Relaxed structures: Cmcm La3TaO7(110) on P-3m1 AgScSe2(0001)

1 cell of La3TaO7(110) on 4 of AgScSe2(0001), with [1-10] along [01-10]; the film is strained by +0.3% and −0.1% in the plane and +0.0% along its normal. The learned potential PET-MAD placed the film on the substrate, for up to three pairs of terminations. DFT then relaxed up to 6 Å on each side of the interface, with the rest of the substrate held and the rest of the film rigid, and the same atoms of each slab alone.

The interface (16 Ag, 18 La, 42 O, 16 Sc, 32 Se and 6 Ta atoms), relaxed in r2SCAN+rVV10:
130
Lattice="-5.8276 -3.3646 0 3.8851 -6.7291 0 0 0 57.6" pbc="T T F"
Ag 3.863 -6.73 6.551
Ag 1.921 -3.366 6.551
Se 1.909 -7.864 7.882
Se -1.906 -7.823 7.879
Se -3.848 -4.459 7.879
Se -0.033 -4.499 7.882
Sc 0.041 -6.697 9.383
Sc -1.902 -3.333 9.383
Sc 3.848 -6.746 9.475
Sc 1.905 -3.381 9.475
Se 0.007 -8.966 10.914
Se -1.936 -5.601 10.914
Se 1.942 -5.605 10.985
Se 0 -2.241 10.985
Ag 0 -6.729 12.714
Ag -1.942 -3.365 12.714
Ag 1.942 -3.365 12.714
Ag 0 0 12.714
Se -1.943 -7.851 14.471
Se -3.885 -4.486 14.471
Se 0 -4.486 14.471
Se -1.942 -1.122 14.471
Sc 0 -6.729 16.009
Sc -1.942 -3.365 16.009
Sc 1.942 -3.365 16.009
Sc 0 0 16.009
Se -1.943 -5.608 17.547
Se 1.942 -5.608 17.547
Se -3.885 -2.243 17.547
Se 0 -2.243 17.547
Ag 0 -6.729 19.305
Ag -1.942 -3.365 19.305
Ag 1.942 -3.365 19.305
Ag 0 0 19.305
Se -1.943 -7.851 21.062
Se -3.885 -4.486 21.062
Se 0 -4.486 21.062
Se -1.942 -1.122 21.062
Sc 0 -6.729 22.6
Sc -1.942 -3.365 22.6
Sc 1.942 -3.365 22.6
Sc 0 0 22.6
Se -1.943 -5.608 24.138
Se 1.942 -5.608 24.138
Se -3.885 -2.243 24.138
Se 0 -2.243 24.138
Ag 0 -6.729 25.896
Ag -1.942 -3.365 25.896
Ag 1.942 -3.365 25.896
Ag 0 0 25.896
Se -1.959 -7.86 27.641
Se 0.011 -4.483 27.646
Se -1.942 -1.125 27.636
Se -3.881 -4.499 27.655
Sc -0.005 -6.735 29.146
Sc 0.005 -0.009 29.149
Sc -3.874 -6.731 29.215
Sc -1.95 -3.37 29.198
Se -0.02 -8.951 30.688
Se -1.899 -5.623 30.681
Se -0.011 -2.27 30.683
Se 1.94 -5.613 30.772
Ag -1.911 -3.353 32.565
Ag -3.616 -6.697 32.697
La 0.042 -0.209 33.06
La 0.008 -6.619 33.193
O -3.848 -4.531 33.389
O -1.738 -7.971 33.625
O -2.027 -1.259 33.843
O -0.455 -4.538 34.039
O 1.34 -5.953 35.475
O -0.031 -0.371 35.491
La -3.35 -4.311 35.659
Ta 0.111 -4.476 35.925
O 1.584 -3.228 35.859
Ta -1.872 -1.11 35.882
La -2.205 -7.993 35.99
O 0.229 -8.55 36.136
O -1.158 -2.906 36.206
O -1.457 -5.693 36.333
O 2.185 -7.421 37.779
O 0.394 -4.569 37.902
O -3.666 -4.347 37.994
O -1.906 -7.91 38.282
La 0.2 -2.166 38.523
La -1.738 -5.533 38.979
La -3.681 -2.167 38.978
La 2.151 -5.53 39.429
O -1.576 -3.196 39.633
O 0.176 -6.673 39.946
O -3.991 -6.527 40.154
O -5.678 -3.616 40.152
O -2.353 -8.131 41.701
O -2.015 -5.394 41.729
O -3.696 -2.491 41.726
La -1.253 -3.011 41.936
Ta -3.558 -6.584 42.099
Ta -5.501 -3.22 42.098
La -0.037 -6.795 42.261
O 2.406 -7.314 42.465
O -4.762 -5.035 42.493
O 0.726 -4.41 42.467
O -1.44 -9.548 44.042
O -3.127 -6.638 44.044
O -1.466 -3.13 44.25
O 0.286 -6.606 44.565
La -3.441 -4.269 44.767
La 0.449 -4.27 45.222
La -1.494 -0.905 45.221
La -1.49 -7.632 45.673
O 0.611 -1.933 45.877
O 2.304 -5.4 46.219
O -3.27 -2.158 46.311
O -1.794 -5.28 46.366
O -0.142 -6.815 47.998
O 0.12 -4.106 48.019
O -1.365 -9.431 48.084
La 0.931 -1.784 48.209
Ta 0.373 -8.7 48.322
Ta -1.394 -5.283 48.288
O -2.753 -3.83 48.537
O -1.473 -1.43 48.496
La 2.128 -5.658 48.614
O -2.874 -6.59 48.667
O 0.415 -8.56 50.217
O -1.242 -5.101 50.288
La -1.417 -2.776 50.547
O 0.786 -2.283 50.602
O 2.514 -5.23 50.799
La -2.99 -6.591 51.091

The strained slab of Cmcm La3TaO7(110) alone (18 La, 42 O and 6 Ta atoms), relaxed in r2SCAN+rVV10:
66
Lattice="-5.8276 -3.3646 0 3.8851 -6.7291 0 0 0 32" pbc="T T F"
La 0.033 -0.357 6.997
O -3.883 -4.438 7.279
O -1.689 -8.19 7.468
La -0.14 -6.556 7.536
O 1.782 -7.855 7.797
O 0.011 -4.315 7.885
O -0.01 -0.45 9.407
La -3.332 -4.308 9.477
O 1.414 -5.912 9.554
O -1.32 -5.795 9.653
Ta 1.999 -7.815 9.81
Ta 0.174 -4.339 9.786
La -2.215 -8.066 9.854
O 0.218 -8.522 10.024
O 1.669 -3.175 10.001
O -1.192 -2.928 10.096
O 2.187 -7.461 11.726
O 0.236 -4.621 11.799
O -3.635 -4.333 11.877
O -1.919 -7.889 12.153
La 0.195 -2.169 12.427
La -1.743 -5.536 12.883
La -3.686 -2.17 12.882
La 2.145 -5.533 13.334
O -1.581 -3.199 13.537
O 0.171 -6.676 13.85
O -3.997 -6.53 14.058
O 0.144 -0.255 14.056
O -2.358 -8.134 15.605
O -2.021 -5.397 15.633
O -3.701 -2.494 15.63
La -1.258 -3.014 15.84
Ta -3.563 -6.587 16.003
Ta -5.506 -3.223 16.002
La -0.042 -6.798 16.165
O 2.401 -7.316 16.37
O -4.768 -5.038 16.397
O 0.721 -4.413 16.371
O -1.445 -9.551 17.947
O -3.132 -6.641 17.948
O -1.472 -3.133 18.154
O 0.28 -6.609 18.469
La -3.446 -4.271 18.671
La 0.444 -4.273 19.126
La -1.499 -0.908 19.125
La -1.496 -7.635 19.577
O 0.606 -1.936 19.781
O 2.299 -5.403 20.123
O -3.276 -2.161 20.215
O -1.799 -5.283 20.271
O -0.147 -6.818 21.902
O 0.114 -4.109 21.923
O -1.37 -9.434 21.988
La 0.926 -1.787 22.113
Ta 0.368 -8.703 22.227
Ta -1.399 -5.286 22.192
O -2.758 -3.833 22.441
O -1.478 -1.433 22.4
La 2.123 -5.661 22.518
O -2.88 -6.593 22.571
O 0.41 -8.563 24.121
O -1.248 -5.104 24.192
La -1.422 -2.779 24.451
O 0.781 -2.286 24.506
O 2.509 -5.233 24.704
La -2.995 -6.594 24.995

The interface (16 Ag, 18 La, 42 O, 16 Sc, 32 Se and 6 Ta atoms), relaxed in r2SCAN+rVV10:
130
Lattice="-5.8276 -3.3646 0 3.8851 -6.7291 0 0 0 60.48" pbc="T T F"
Ag 3.863 -6.73 7.392
Ag 1.921 -3.366 7.392
Se 1.909 -7.864 8.723
Se -1.906 -7.823 8.72
Se -3.848 -4.459 8.72
Se -0.033 -4.499 8.723
Sc 0.041 -6.697 10.224
Sc -1.902 -3.333 10.224
Sc 3.848 -6.746 10.316
Sc 1.905 -3.381 10.316
Se 0.007 -8.966 11.755
Se -1.936 -5.601 11.755
Se 1.942 -5.605 11.826
Se 0 -2.241 11.826
Ag 0 -6.729 13.555
Ag -1.942 -3.365 13.555
Ag 1.942 -3.365 13.555
Ag 0 0 13.555
Se -1.943 -7.851 15.312
Se -3.885 -4.486 15.312
Se 0 -4.486 15.312
Se -1.942 -1.122 15.312
Sc 0 -6.729 16.85
Sc -1.942 -3.365 16.85
Sc 1.942 -3.365 16.85
Sc 0 0 16.85
Se -1.943 -5.608 18.388
Se 1.942 -5.608 18.388
Se -3.885 -2.243 18.388
Se 0 -2.243 18.388
Ag 0 -6.729 20.146
Ag -1.942 -3.365 20.146
Ag 1.942 -3.365 20.146
Ag 0 0 20.146
Se -1.943 -7.851 21.903
Se -3.885 -4.486 21.903
Se 0 -4.486 21.903
Se -1.942 -1.122 21.903
Sc 0 -6.729 23.441
Sc -1.942 -3.365 23.441
Sc 1.942 -3.365 23.441
Sc 0 0 23.441
Se -1.943 -5.608 24.979
Se 1.942 -5.608 24.979
Se -3.885 -2.243 24.979
Se 0 -2.243 24.979
Ag 0 -6.729 26.737
Ag -1.942 -3.365 26.737
Ag 1.942 -3.365 26.737
Ag 0 0 26.737
Se -1.996 -7.861 28.488
Se -3.902 -4.521 28.502
Se -0.046 -4.507 28.487
Se -1.956 -1.136 28.476
Sc -0.058 -6.765 29.999
Sc -1.963 -3.364 30.007
Sc -0.007 -0.006 30.032
Sc 1.899 -3.377 30.051
Se 1.841 -5.64 31.456
Se -3.857 -2.252 31.473
Se -0.051 -2.27 31.548
Se -1.984 -5.633 31.687
Ag -2.066 -7.667 33.252
Ag 0.655 -4.144 33.598
O -1.883 -9.657 33.999
La -4.104 -4.311 34.007
La 2.004 -7.518 34.052
O -3.068 -2.519 34.856
O -0.11 -2.342 34.901
O 0.968 -5.688 35.164
O 3.054 -7.033 36.544
O -3.988 -4.745 36.474
O -2.437 -7.612 36.582
La -1.494 -5.275 36.69
La -0.29 -8.964 36.916
Ta 1.928 -5.484 36.926
Ta -0.025 -2.103 36.897
O 0.721 -3.901 37.258
O -1.743 -2.905 37.351
O 0.312 -6.655 37.483
O 2.301 -5.525 38.847
O 0.225 -1.657 38.791
O -1.812 -5.371 38.901
O -0.069 -8.918 39.229
La -3.779 -6.526 39.5
La 0.11 -6.528 39.955
La -1.833 -3.162 39.954
La -1.829 -9.89 40.406
O 0.272 -4.191 40.609
O 2.024 -7.668 40.922
O -2.144 -7.522 41.13
O -3.83 -4.612 41.128
O -0.505 -9.126 42.677
O -0.168 -6.389 42.706
O -1.848 -3.486 42.702
La 0.595 -4.006 42.912
Ta -1.71 -7.579 43.076
Ta -3.653 -4.215 43.074
La 1.811 -7.79 43.237
O 2.574 -5.405 43.443
O 0.369 -1.579 43.442
O -2.914 -6.03 43.469
O -1.279 -7.633 45.02
O -3.477 -3.814 45.019
O 0.381 -4.125 45.226
O 2.133 -7.601 45.541
La -1.593 -5.263 45.743
La 2.297 -5.265 46.198
La 0.354 -1.9 46.198
La 0.357 -8.627 46.649
O -3.369 -6.293 46.853
O -1.647 -9.75 47.259
O 0.01 -6.256 47.306
O -1.597 -3.3 47.281
O 0.361 -2.178 48.746
O 1.678 -7.821 48.82
O 2.017 -5.129 48.815
Ta 0.486 -6.304 49.21
La -3.151 -6.127 49.204
Ta -1.506 -2.951 49.259
La -1.893 -9.977 49.461
O -3.329 -3.595 49.487
O -1.028 -7.559 49.652
O -0.816 -4.775 49.673
O -1.004 -2.36 51.008
O 0.886 -6.254 51.119
O -3.202 -6.882 51.522
La 0.365 -4.035 51.901
La -1.067 -7.212 52.154
O -0.805 -5.409 53.157

The strained slab of Cmcm La3TaO7(110) alone (18 La, 42 O and 6 Ta atoms), relaxed in r2SCAN+rVV10:
66
Lattice="-5.8276 -3.3646 0 3.8851 -6.7291 0 0 0 33.6" pbc="T T F"
O -0.237 -0.631 6.675
La -4.376 -4.684 7.702
La 1.862 -7.688 7.965
O -3.598 -2.642 8.315
O -0.347 -2.503 8.729
O 1.032 -5.707 8.895
O 3.105 -7.028 10.187
O -4.092 -4.866 10.189
O -2.495 -7.634 10.356
La -1.537 -5.347 10.415
La -0.387 -9.064 10.647
Ta 1.872 -5.524 10.621
Ta -0.105 -2.188 10.656
O 0.624 -3.975 11.043
O -1.88 -2.937 11.027
O 0.265 -6.753 11.164
O 2.22 -5.614 12.583
O -1.882 -5.429 12.613
O 0.088 -1.747 12.553
O -0.152 -8.998 12.953
La -3.858 -6.6 13.23
La 0.032 -6.602 13.685
La -1.912 -3.236 13.684
La -1.908 -9.964 14.136
O 0.193 -4.265 14.339
O 1.946 -7.743 14.652
O -2.222 -7.596 14.861
O -3.909 -4.686 14.858
O -0.584 -9.2 16.407
O -0.246 -6.463 16.436
O -1.926 -3.56 16.432
La 0.516 -4.08 16.642
Ta -1.789 -7.653 16.806
Ta -3.732 -4.289 16.804
La 1.732 -7.865 16.967
O -2.993 -6.104 17.199
O 2.496 -5.48 17.173
O 0.29 -1.654 17.172
O -3.556 -3.888 18.749
O -1.357 -7.707 18.75
O 0.303 -4.199 18.956
O 2.055 -7.675 19.271
La -1.671 -5.338 19.473
La 2.218 -5.339 19.928
La 0.275 -1.974 19.928
La 0.279 -8.701 20.379
O -3.447 -6.367 20.583
O -1.725 -9.824 20.989
O -0.069 -6.33 21.036
O -1.676 -3.374 21.012
O 1.939 -5.203 22.545
O 0.283 -2.252 22.476
O 1.6 -7.895 22.55
Ta 0.407 -6.378 22.94
La -3.229 -6.202 22.934
Ta -1.585 -3.025 22.989
La 3.857 -6.687 23.191
O -3.407 -3.669 23.217
O -1.107 -7.633 23.383
O -0.894 -4.849 23.403
O -1.082 -2.435 24.738
O 0.808 -6.328 24.849
O -3.28 -6.956 25.252
La 0.287 -4.11 25.631
La -1.146 -7.286 25.884
O -0.883 -5.483 26.887

The interface (16 Ag, 18 La, 42 O, 16 Sc, 32 Se and 6 Ta atoms), relaxed in r2SCAN+rVV10:
130
Lattice="-5.8276 -3.3646 0 3.8851 -6.7291 0 0 0 60.48" pbc="T T F"
Ag 3.863 -6.73 7.066
Ag 1.921 -3.366 7.066
Se 1.909 -7.864 8.397
Se -1.906 -7.823 8.394
Se -3.848 -4.459 8.394
Se -0.033 -4.499 8.397
Sc 0.041 -6.697 9.898
Sc -1.902 -3.333 9.898
Sc 3.848 -6.746 9.99
Sc 1.905 -3.381 9.99
Se 0.007 -8.966 11.429
Se -1.936 -5.601 11.429
Se 1.942 -5.605 11.5
Se 0 -2.241 11.5
Ag 0 -6.729 13.229
Ag -1.942 -3.365 13.229
Ag 1.942 -3.365 13.229
Ag 0 0 13.229
Se -1.943 -7.851 14.986
Se -3.885 -4.486 14.986
Se 0 -4.486 14.986
Se -1.942 -1.122 14.986
Sc 0 -6.729 16.524
Sc -1.942 -3.365 16.524
Sc 1.942 -3.365 16.524
Sc 0 0 16.524
Se -1.943 -5.608 18.062
Se 1.942 -5.608 18.062
Se -3.885 -2.243 18.062
Se 0 -2.243 18.062
Ag 0 -6.729 19.82
Ag -1.942 -3.365 19.82
Ag 1.942 -3.365 19.82
Ag 0 0 19.82
Se -1.943 -7.851 21.577
Se -3.885 -4.486 21.577
Se 0 -4.486 21.577
Se -1.942 -1.122 21.577
Sc 0 -6.729 23.115
Sc -1.942 -3.365 23.115
Sc 1.942 -3.365 23.115
Sc 0 0 23.115
Se -1.943 -5.608 24.653
Se 1.942 -5.608 24.653
Se -3.885 -2.243 24.653
Se 0 -2.243 24.653
Ag 0 -6.729 26.41
Ag -1.942 -3.365 26.41
Ag 1.942 -3.365 26.41
Ag 0 0 26.41
Se -0.02 -4.464 28.141
Se -1.949 -7.858 28.167
Se 1.913 -7.835 28.174
Se -3.91 -4.438 28.177
Sc -0.041 -6.712 29.699
Sc 3.864 -6.716 29.736
Sc -1.938 -3.333 29.68
Sc 1.932 -3.347 29.685
Se 1.898 -5.638 31.137
Se -1.962 -5.531 31.144
Se -0.023 -2.232 31.179
Se -0.006 -8.921 31.448
Ag -1.894 -7.854 32.88
La 0.175 -4.525 33.545
La -4.034 -4.747 33.731
O -3.595 -6.881 33.752
Ag -2.163 -1.286 33.847
O -1.939 -4.494 34.36
O -0.281 -2.288 34.601
O 0.978 -6.181 34.922
O -4.185 -4.832 36.287
O 3.119 -7.054 36.465
La -1.813 -5.489 36.489
O -2.637 -7.792 36.634
Ta -0.224 -2.235 36.616
Ta 1.741 -5.727 36.739
O 0.475 -4.105 36.726
La -0.481 -9.082 36.758
O -2 -2.935 36.986
O 0.121 -6.838 37.307
O -0.025 -1.967 38.573
O 1.992 -5.729 38.699
O -2.055 -5.494 38.799
O -0.331 -9.121 38.972
La 1.82 -3.349 39.301
La -0.118 -6.715 39.756
La -2.061 -3.35 39.755
La 3.77 -6.713 40.207
O 0.044 -4.379 40.41
O 1.796 -7.856 40.724
O -2.372 -7.71 40.932
O -4.058 -4.799 40.929
O -0.733 -9.313 42.479
O -0.396 -6.576 42.507
O -2.076 -3.674 42.504
La 0.366 -4.194 42.714
Ta -1.939 -7.767 42.877
Ta -3.882 -4.402 42.875
La 1.583 -7.978 43.039
O 2.346 -5.593 43.245
O 0.14 -1.767 43.243
O -3.143 -6.218 43.27
O -1.507 -7.821 44.822
O -3.705 -4.002 44.82
O 0.153 -4.313 45.027
O 1.905 -7.789 45.342
La -1.821 -5.451 45.545
La 2.069 -5.453 46
La 0.125 -2.087 45.999
La 0.129 -8.815 46.451
O -3.597 -6.481 46.654
O -1.886 -9.921 47.019
O -0.208 -6.451 47.107
O -1.832 -3.515 47.093
O 0.114 -2.408 48.537
O 1.367 -8.062 48.592
O 1.73 -5.287 48.687
La -3.435 -6.31 48.894
Ta 0.225 -6.494 49.026
Ta -1.714 -3.194 49.072
La 3.751 -6.758 49.325
O -3.55 -3.853 49.278
O -1.396 -7.69 49.443
O -1.141 -5.048 49.425
O -1.306 -2.436 50.809
O 0.694 -6.742 50.921
O -2.25 -9.447 51.711
La -1.342 -7.437 51.942
La 2.139 -7.723 52.468
O 0.157 -7.865 53.364

The strained slab of Cmcm La3TaO7(110) alone (18 La, 42 O and 6 Ta atoms), relaxed in r2SCAN+rVV10:
66
Lattice="-5.8276 -3.3646 0 3.8851 -6.7291 0 0 0 34.56" pbc="T T F"
O 0.964 -2.859 6.732
La -0.198 -4.489 7.691
La -4.517 -4.721 8.186
O -2.322 -4.923 8.427
O -0.328 -2.71 9.194
O 0.789 -5.591 9.367
O 2.986 -7.01 10.718
O -4.294 -4.754 10.673
La -1.811 -5.348 10.831
O -2.666 -7.677 10.86
Ta 1.691 -5.582 11.099
Ta -0.302 -2.173 11.122
La -0.56 -8.997 11.197
O -2.095 -2.891 11.416
O 0.471 -3.953 11.542
O 0.086 -6.757 11.635
O -0.141 -1.79 13.038
O 2.016 -5.638 13.067
O -2.111 -5.42 13.142
O -0.384 -9.002 13.388
La 1.753 -3.249 13.706
La -0.185 -6.616 14.161
La -2.128 -3.25 14.16
La 3.704 -6.613 14.612
O -0.023 -4.279 14.815
O 1.729 -7.756 15.128
O -2.438 -7.61 15.337
O -4.125 -4.699 15.334
O -0.8 -9.214 16.884
O -0.462 -6.477 16.912
O -2.143 -3.574 16.909
La 0.3 -4.094 17.118
Ta -2.005 -7.667 17.282
Ta -3.948 -4.303 17.28
La 1.516 -7.878 17.444
O 2.279 -5.493 17.649
O 0.074 -1.667 17.648
O -3.209 -6.118 17.675
O -1.574 -7.721 19.227
O -3.772 -3.902 19.225
O 0.087 -4.213 19.432
O 1.839 -7.689 19.747
La -1.887 -5.351 19.95
La 2.002 -5.353 20.405
La 0.059 -1.988 20.404
La 0.063 -8.715 20.856
O -3.664 -6.381 21.059
O -1.953 -9.821 21.424
O -0.275 -6.352 21.512
O -1.898 -3.416 21.498
O 0.047 -2.308 22.942
O 1.3 -7.962 22.997
O 1.664 -5.187 23.092
La -3.502 -6.211 23.299
Ta 0.159 -6.394 23.431
Ta -1.78 -3.094 23.477
La 3.684 -6.658 23.73
O -3.616 -3.753 23.682
O -1.462 -7.591 23.848
O -1.207 -4.948 23.83
O -1.373 -2.336 25.214
O 0.628 -6.642 25.326
O -2.317 -9.347 26.116
La -1.409 -7.338 26.347
La 2.073 -7.623 26.873
O 0.09 -7.765 27.769
